Relaxed structures from a DFT study of atomic Ir adsorbed on Ir(111) precovered with 9.7 O per nm²

They can include metastable forms and reference structures, such as a clean host or a free molecule. Learned potentials proposed many of the starting structures, and made any amorphous part.

A slab (Ir97O10), relaxed in rev-vdW-DF2 with the first 64 atoms held:
107
Lattice="10.9144 0 0 -5.4572 9.4522 0 0 0 27.5" pbc="T T F"
Ir 1.364 0.788 6
Ir 4.093 0.788 6
Ir 6.822 0.788 6
Ir 9.55 0.788 6
Ir 0 3.151 6
Ir 2.729 3.151 6
Ir 5.457 3.151 6
Ir 8.186 3.151 6
Ir -1.364 5.514 6
Ir 1.364 5.514 6
Ir 4.093 5.514 6
Ir 6.822 5.514 6
Ir -2.729 7.877 6
Ir 0 7.877 6
Ir 2.729 7.877 6
Ir 5.457 7.877 6
Ir 0 0 8.228
Ir 2.729 0 8.228
Ir 5.457 0 8.228
Ir 8.186 0 8.228
Ir -1.364 2.363 8.228
Ir 1.364 2.363 8.228
Ir 4.093 2.363 8.228
Ir 6.822 2.363 8.228
Ir -2.729 4.726 8.228
Ir 0 4.726 8.228
Ir 2.729 4.726 8.228
Ir 5.457 4.726 8.228
Ir -4.093 7.089 8.228
Ir -1.364 7.089 8.228
Ir 1.364 7.089 8.228
Ir 4.093 7.089 8.228
Ir 0 1.575 10.456
Ir 2.729 1.575 10.456
Ir 5.457 1.575 10.456
Ir 8.186 1.575 10.456
Ir -1.364 3.938 10.456
Ir 1.364 3.938 10.456
Ir 4.093 3.938 10.456
Ir 6.822 3.938 10.456
Ir -2.729 6.301 10.456
Ir 0 6.301 10.456
Ir 2.729 6.301 10.456
Ir 5.457 6.301 10.456
Ir -4.093 8.665 10.456
Ir -1.364 8.665 10.456
Ir 1.364 8.665 10.456
Ir 4.093 8.665 10.456
Ir 1.364 0.788 12.684
Ir 4.093 0.788 12.684
Ir 6.822 0.788 12.684
Ir 9.55 0.788 12.684
Ir 0 3.151 12.684
Ir 2.729 3.151 12.684
Ir 5.457 3.151 12.684
Ir 8.186 3.151 12.684
Ir -1.364 5.514 12.684
Ir 1.364 5.514 12.684
Ir 4.093 5.514 12.684
Ir 6.822 5.514 12.684
Ir -2.729 7.877 12.684
Ir 0 7.877 12.684
Ir 2.729 7.877 12.684
Ir 5.457 7.877 12.684
Ir 2.751 0.012 14.913
Ir 1.355 2.361 14.889
Ir 4.096 2.358 14.919
Ir 6.841 2.371 14.907
Ir 9.548 2.355 14.935
Ir -2.719 4.725 14.932
Ir 0.016 4.737 14.912
Ir 2.715 4.729 14.919
Ir 5.452 4.71 14.903
Ir -4.076 7.089 14.905
Ir -1.358 7.087 14.855
Ir 1.365 7.086 14.945
Ir 4.08 7.099 14.911
Ir -5.437 9.448 14.916
Ir -0.017 9.444 14.891
Ir 2.709 9.436 14.887
Ir 5.46 6.31 17.038
Ir 5.468 1.586 17.096
Ir 4.154 3.947 17.123
Ir -2.748 6.284 17.149
Ir -4.109 8.583 17.143
Ir 4.089 8.631 17.096
Ir 0.012 1.552 17.203
Ir 2.844 1.558 17.173
Ir 8.162 1.609 17.17
Ir -1.415 3.914 17.154
Ir 6.82 3.946 17.167
Ir 1.392 3.986 17.17
Ir 0.061 6.291 17.206
Ir 2.757 6.33 17.178
Ir -1.344 8.689 17.203
Ir 1.398 8.653 17.181
O 1.432 0.73 18.394
O 9.512 0.675 18.444
O -0.011 3.186 18.432
O 2.796 3.167 18.434
O -1.39 5.482 18.426
O 6.777 0.851 18.454
O -2.771 7.829 18.462
O 0.047 7.87 18.477
O 6.428 4.263 19.135
O 3.236 6.107 19.124
Ir 4.864 5.242 19.254

A slab (Ir97O10), relaxed in rev-vdW-DF2 with the first 64 atoms held:
107
Lattice="10.9144 0 0 -5.4572 9.4522 0 0 0 27.5" pbc="T T F"
Ir 1.364 0.788 6
Ir 4.093 0.788 6
Ir 6.822 0.788 6
Ir 9.55 0.788 6
Ir 0 3.151 6
Ir 2.729 3.151 6
Ir 5.457 3.151 6
Ir 8.186 3.151 6
Ir -1.364 5.514 6
Ir 1.364 5.514 6
Ir 4.093 5.514 6
Ir 6.822 5.514 6
Ir -2.729 7.877 6
Ir 0 7.877 6
Ir 2.729 7.877 6
Ir 5.457 7.877 6
Ir 0 0 8.228
Ir 2.729 0 8.228
Ir 5.457 0 8.228
Ir 8.186 0 8.228
Ir -1.364 2.363 8.228
Ir 1.364 2.363 8.228
Ir 4.093 2.363 8.228
Ir 6.822 2.363 8.228
Ir -2.729 4.726 8.228
Ir 0 4.726 8.228
Ir 2.729 4.726 8.228
Ir 5.457 4.726 8.228
Ir -4.093 7.089 8.228
Ir -1.364 7.089 8.228
Ir 1.364 7.089 8.228
Ir 4.093 7.089 8.228
Ir 0 1.575 10.456
Ir 2.729 1.575 10.456
Ir 5.457 1.575 10.456
Ir 8.186 1.575 10.456
Ir -1.364 3.938 10.456
Ir 1.364 3.938 10.456
Ir 4.093 3.938 10.456
Ir 6.822 3.938 10.456
Ir -2.729 6.301 10.456
Ir 0 6.301 10.456
Ir 2.729 6.301 10.456
Ir 5.457 6.301 10.456
Ir -4.093 8.665 10.456
Ir -1.364 8.665 10.456
Ir 1.364 8.665 10.456
Ir 4.093 8.665 10.456
Ir 1.364 0.788 12.684
Ir 4.093 0.788 12.684
Ir 6.822 0.788 12.684
Ir 9.55 0.788 12.684
Ir 0 3.151 12.684
Ir 2.729 3.151 12.684
Ir 5.457 3.151 12.684
Ir 8.186 3.151 12.684
Ir -1.364 5.514 12.684
Ir 1.364 5.514 12.684
Ir 4.093 5.514 12.684
Ir 6.822 5.514 12.684
Ir -2.729 7.877 12.684
Ir 0 7.877 12.684
Ir 2.729 7.877 12.684
Ir 5.457 7.877 12.684
Ir -1.364 2.363 14.926
Ir 1.375 2.353 14.919
Ir 4.098 2.361 14.918
Ir 6.825 2.36 14.935
Ir -2.725 4.725 14.935
Ir 2.717 4.732 14.909
Ir 5.465 4.722 14.869
Ir 0.004 4.751 14.89
Ir -4.089 7.086 14.918
Ir -1.366 7.103 14.89
Ir 1.363 7.09 14.935
Ir 4.082 7.096 14.909
Ir -5.443 9.449 14.919
Ir -2.717 9.446 14.891
Ir -0.012 9.447 14.889
Ir 2.708 9.436 14.89
Ir 1.403 3.974 17.106
Ir 4.09 3.956 17.06
Ir 5.44 6.295 17.06
Ir 4.082 8.614 17.105
Ir 0.007 1.571 17.183
Ir 2.783 1.642 17.163
Ir 5.452 1.645 17.159
Ir 8.189 1.61 17.157
Ir -1.393 3.919 17.157
Ir 6.807 3.947 17.168
Ir -2.792 6.271 17.16
Ir 0.048 6.294 17.182
Ir 2.742 6.294 17.155
Ir -4.123 8.584 17.163
Ir 1.395 8.627 17.182
Ir -1.352 8.658 17.299
O 9.527 0.692 18.43
O 1.399 0.767 18.383
O 6.832 0.835 18.416
O 0.071 3.219 18.43
O -1.399 5.481 18.416
O 4.114 0.927 18.498
O -2.839 7.788 18.498
O 0.116 7.81 18.518
O 6.346 4.214 19.122
O 3.151 6.054 19.133
Ir 4.747 5.136 19.237

A slab (Ir97O10), relaxed in rev-vdW-DF2 with the first 64 atoms held:
107
Lattice="10.9144 0 0 -5.4572 9.4522 0 0 0 27.5" pbc="T T F"
Ir 1.364 0.788 6
Ir 4.093 0.788 6
Ir 6.822 0.788 6
Ir 9.55 0.788 6
Ir 0 3.151 6
Ir 2.729 3.151 6
Ir 5.457 3.151 6
Ir 8.186 3.151 6
Ir -1.364 5.514 6
Ir 1.364 5.514 6
Ir 4.093 5.514 6
Ir 6.822 5.514 6
Ir -2.729 7.877 6
Ir 0 7.877 6
Ir 2.729 7.877 6
Ir 5.457 7.877 6
Ir 0 0 8.228
Ir 2.729 0 8.228
Ir 5.457 0 8.228
Ir 8.186 0 8.228
Ir -1.364 2.363 8.228
Ir 1.364 2.363 8.228
Ir 4.093 2.363 8.228
Ir 6.822 2.363 8.228
Ir -2.729 4.726 8.228
Ir 0 4.726 8.228
Ir 2.729 4.726 8.228
Ir 5.457 4.726 8.228
Ir -4.093 7.089 8.228
Ir -1.364 7.089 8.228
Ir 1.364 7.089 8.228
Ir 4.093 7.089 8.228
Ir 0 1.575 10.456
Ir 2.729 1.575 10.456
Ir 5.457 1.575 10.456
Ir 8.186 1.575 10.456
Ir -1.364 3.938 10.456
Ir 1.364 3.938 10.456
Ir 4.093 3.938 10.456
Ir 6.822 3.938 10.456
Ir -2.729 6.301 10.456
Ir 0 6.301 10.456
Ir 2.729 6.301 10.456
Ir 5.457 6.301 10.456
Ir -4.093 8.665 10.456
Ir -1.364 8.665 10.456
Ir 1.364 8.665 10.456
Ir 4.093 8.665 10.456
Ir 1.364 0.788 12.684
Ir 4.093 0.788 12.684
Ir 6.822 0.788 12.684
Ir 9.55 0.788 12.684
Ir 0 3.151 12.684
Ir 2.729 3.151 12.684
Ir 5.457 3.151 12.684
Ir 8.186 3.151 12.684
Ir -1.364 5.514 12.684
Ir 1.364 5.514 12.684
Ir 4.093 5.514 12.684
Ir 6.822 5.514 12.684
Ir -2.729 7.877 12.684
Ir 0 7.877 12.684
Ir 2.729 7.877 12.684
Ir 5.457 7.877 12.684
Ir 2.746 0.013 14.916
Ir 1.36 2.348 14.921
Ir 4.096 2.368 14.926
Ir 6.825 2.364 14.936
Ir 9.55 2.361 14.917
Ir 0.015 4.737 14.902
Ir 2.728 4.745 14.88
Ir 5.447 4.714 14.903
Ir 8.172 4.735 14.91
Ir -4.078 7.091 14.909
Ir -1.36 7.103 14.889
Ir 1.365 7.087 14.944
Ir 4.078 7.106 14.921
Ir -5.439 9.433 14.892
Ir -0.009 9.449 14.888
Ir 2.71 9.437 14.89
Ir 5.459 6.311 17.048
Ir -1.354 3.92 17.077
Ir 1.36 3.963 17.094
Ir 4.132 3.985 17.133
Ir 4.104 8.658 17.102
Ir -0.048 1.625 17.158
Ir 2.752 1.597 17.197
Ir 5.498 1.627 17.164
Ir 8.219 1.641 17.163
Ir 6.823 3.954 17.17
Ir 0.074 6.221 17.188
Ir -2.743 6.262 17.16
Ir 2.755 6.339 17.186
Ir -4.129 8.572 17.158
Ir 1.418 8.636 17.18
Ir -1.348 8.634 17.268
O 1.304 0.761 18.376
O 6.876 0.831 18.426
O 2.682 3.257 18.428
O -1.37 5.397 18.445
O 9.547 0.75 18.455
O 4.151 0.864 18.465
O -2.827 7.784 18.498
O 0.099 7.784 18.47
O 6.43 4.278 19.138
O 3.235 6.112 19.117
Ir 4.863 5.249 19.268

A slab (Ir97O10), relaxed in rev-vdW-DF2 with the first 64 atoms held:
107
Lattice="10.9144 0 0 -5.4572 9.4522 0 0 0 27.5" pbc="T T F"
Ir 1.364 0.788 6
Ir 4.093 0.788 6
Ir 6.822 0.788 6
Ir 9.55 0.788 6
Ir 0 3.151 6
Ir 2.729 3.151 6
Ir 5.457 3.151 6
Ir 8.186 3.151 6
Ir -1.364 5.514 6
Ir 1.364 5.514 6
Ir 4.093 5.514 6
Ir 6.822 5.514 6
Ir -2.729 7.877 6
Ir 0 7.877 6
Ir 2.729 7.877 6
Ir 5.457 7.877 6
Ir 0 0 8.228
Ir 2.729 0 8.228
Ir 5.457 0 8.228
Ir 8.186 0 8.228
Ir -1.364 2.363 8.228
Ir 1.364 2.363 8.228
Ir 4.093 2.363 8.228
Ir 6.822 2.363 8.228
Ir -2.729 4.726 8.228
Ir 0 4.726 8.228
Ir 2.729 4.726 8.228
Ir 5.457 4.726 8.228
Ir -4.093 7.089 8.228
Ir -1.364 7.089 8.228
Ir 1.364 7.089 8.228
Ir 4.093 7.089 8.228
Ir 0 1.575 10.456
Ir 2.729 1.575 10.456
Ir 5.457 1.575 10.456
Ir 8.186 1.575 10.456
Ir -1.364 3.938 10.456
Ir 1.364 3.938 10.456
Ir 4.093 3.938 10.456
Ir 6.822 3.938 10.456
Ir -2.729 6.301 10.456
Ir 0 6.301 10.456
Ir 2.729 6.301 10.456
Ir 5.457 6.301 10.456
Ir -4.093 8.665 10.456
Ir -1.364 8.665 10.456
Ir 1.364 8.665 10.456
Ir 4.093 8.665 10.456
Ir 1.364 0.788 12.684
Ir 4.093 0.788 12.684
Ir 6.822 0.788 12.684
Ir 9.55 0.788 12.684
Ir 0 3.151 12.684
Ir 2.729 3.151 12.684
Ir 5.457 3.151 12.684
Ir 8.186 3.151 12.684
Ir -1.364 5.514 12.684
Ir 1.364 5.514 12.684
Ir 4.093 5.514 12.684
Ir 6.822 5.514 12.684
Ir -2.729 7.877 12.684
Ir 0 7.877 12.684
Ir 2.729 7.877 12.684
Ir 5.457 7.877 12.684
Ir 0.012 0.004 14.921
Ir 4.098 2.349 14.893
Ir -1.362 2.363 14.937
Ir 1.363 2.362 14.885
Ir 6.837 2.371 14.901
Ir -2.726 4.724 14.941
Ir 0.003 4.749 14.886
Ir 2.71 4.732 14.913
Ir 5.464 4.74 14.903
Ir -4.091 7.087 14.933
Ir -1.367 7.084 14.858
Ir 1.363 7.088 14.943
Ir 4.081 7.099 14.919
Ir -2.726 9.434 14.911
Ir -0.02 9.44 14.888
Ir 2.719 9.436 14.908
Ir 4.074 3.893 17.044
Ir 2.836 1.623 17.124
Ir 5.423 1.599 17.09
Ir 1.395 3.954 17.104
Ir 5.445 6.224 17.122
Ir 0.042 1.595 17.21
Ir 8.153 1.638 17.151
Ir -1.398 3.922 17.17
Ir 6.802 3.932 17.166
Ir -2.743 6.257 17.177
Ir 0.04 6.282 17.203
Ir 2.713 6.263 17.171
Ir 4.013 8.632 17.153
Ir -4.049 8.663 17.197
Ir -1.329 8.69 17.199
Ir 1.39 8.654 17.171
O 9.487 0.777 18.429
O 1.515 0.87 18.427
O 6.751 0.875 18.427
O 0.074 3.225 18.445
O 5.407 7.826 18.392
O -1.377 5.472 18.456
O -2.708 7.837 18.456
O 0.055 7.879 18.471
O 6.32 4.101 19.137
O 3.137 5.956 19.12
Ir 4.693 4.97 19.255

A slab (Ir96O10), relaxed in rev-vdW-DF2 with the first 64 atoms held:
106
Lattice="10.9144 0 0 -5.4572 9.4522 0 0 0 27.5" pbc="T T F"
Ir 1.364 0.788 6
Ir 4.093 0.788 6
Ir 6.822 0.788 6
Ir 9.55 0.788 6
Ir 0 3.151 6
Ir 2.729 3.151 6
Ir 5.457 3.151 6
Ir 8.186 3.151 6
Ir -1.364 5.514 6
Ir 1.364 5.514 6
Ir 4.093 5.514 6
Ir 6.822 5.514 6
Ir -2.729 7.877 6
Ir 0 7.877 6
Ir 2.729 7.877 6
Ir 5.457 7.877 6
Ir 0 0 8.228
Ir 2.729 0 8.228
Ir 5.457 0 8.228
Ir 8.186 0 8.228
Ir -1.364 2.363 8.228
Ir 1.364 2.363 8.228
Ir 4.093 2.363 8.228
Ir 6.822 2.363 8.228
Ir -2.729 4.726 8.228
Ir 0 4.726 8.228
Ir 2.729 4.726 8.228
Ir 5.457 4.726 8.228
Ir -4.093 7.089 8.228
Ir -1.364 7.089 8.228
Ir 1.364 7.089 8.228
Ir 4.093 7.089 8.228
Ir 0 1.575 10.456
Ir 2.729 1.575 10.456
Ir 5.457 1.575 10.456
Ir 8.186 1.575 10.456
Ir -1.364 3.938 10.456
Ir 1.364 3.938 10.456
Ir 4.093 3.938 10.456
Ir 6.822 3.938 10.456
Ir -2.729 6.301 10.456
Ir 0 6.301 10.456
Ir 2.729 6.301 10.456
Ir 5.457 6.301 10.456
Ir -4.093 8.665 10.456
Ir -1.364 8.665 10.456
Ir 1.364 8.665 10.456
Ir 4.093 8.665 10.456
Ir 1.364 0.788 12.684
Ir 4.093 0.788 12.684
Ir 6.822 0.788 12.684
Ir 9.55 0.788 12.684
Ir 0 3.151 12.684
Ir 2.729 3.151 12.684
Ir 5.457 3.151 12.684
Ir 8.186 3.151 12.684
Ir -1.364 5.514 12.684
Ir 1.364 5.514 12.684
Ir 4.093 5.514 12.684
Ir 6.822 5.514 12.684
Ir -2.729 7.877 12.684
Ir 0 7.877 12.684
Ir 2.729 7.877 12.684
Ir 5.457 7.877 12.684
Ir 2.751 0.011 14.918
Ir 4.093 2.345 14.896
Ir 1.354 2.361 14.886
Ir 6.838 2.388 14.924
Ir 9.548 2.355 14.924
Ir 0.016 4.733 14.911
Ir 5.477 4.701 14.924
Ir 2.722 4.752 14.916
Ir -4.08 7.096 14.903
Ir -1.356 7.081 14.852
Ir 4.068 7.086 14.917
Ir -5.438 9.447 14.912
Ir -0.014 9.44 14.882
Ir 2.709 9.438 14.884
Ir 8.175 4.721 14.958
Ir 1.373 7.078 14.959
Ir 5.449 1.583 17.096
Ir -1.378 3.893 17.145
Ir 4.115 3.939 17.062
Ir 5.434 6.303 17.051
Ir 4.093 8.626 17.092
Ir 0.007 1.555 17.205
Ir 2.85 1.586 17.184
Ir 8.185 1.583 17.157
Ir 6.797 3.944 17.194
Ir 1.421 3.979 17.172
Ir -2.781 6.305 17.16
Ir 0.025 6.284 17.182
Ir 2.76 6.319 17.206
Ir -4.108 8.588 17.156
Ir -1.356 8.699 17.211
Ir 1.379 8.668 17.158
O 1.426 0.751 18.39
O 6.777 0.853 18.436
O 0.015 3.186 18.441
O -1.41 5.469 18.401
O 9.517 0.669 18.453
O 2.846 3.215 18.472
O -2.777 7.844 18.475
O 0.04 7.867 18.456
O 6.769 3.998 18.968
O 2.815 6.294 18.982
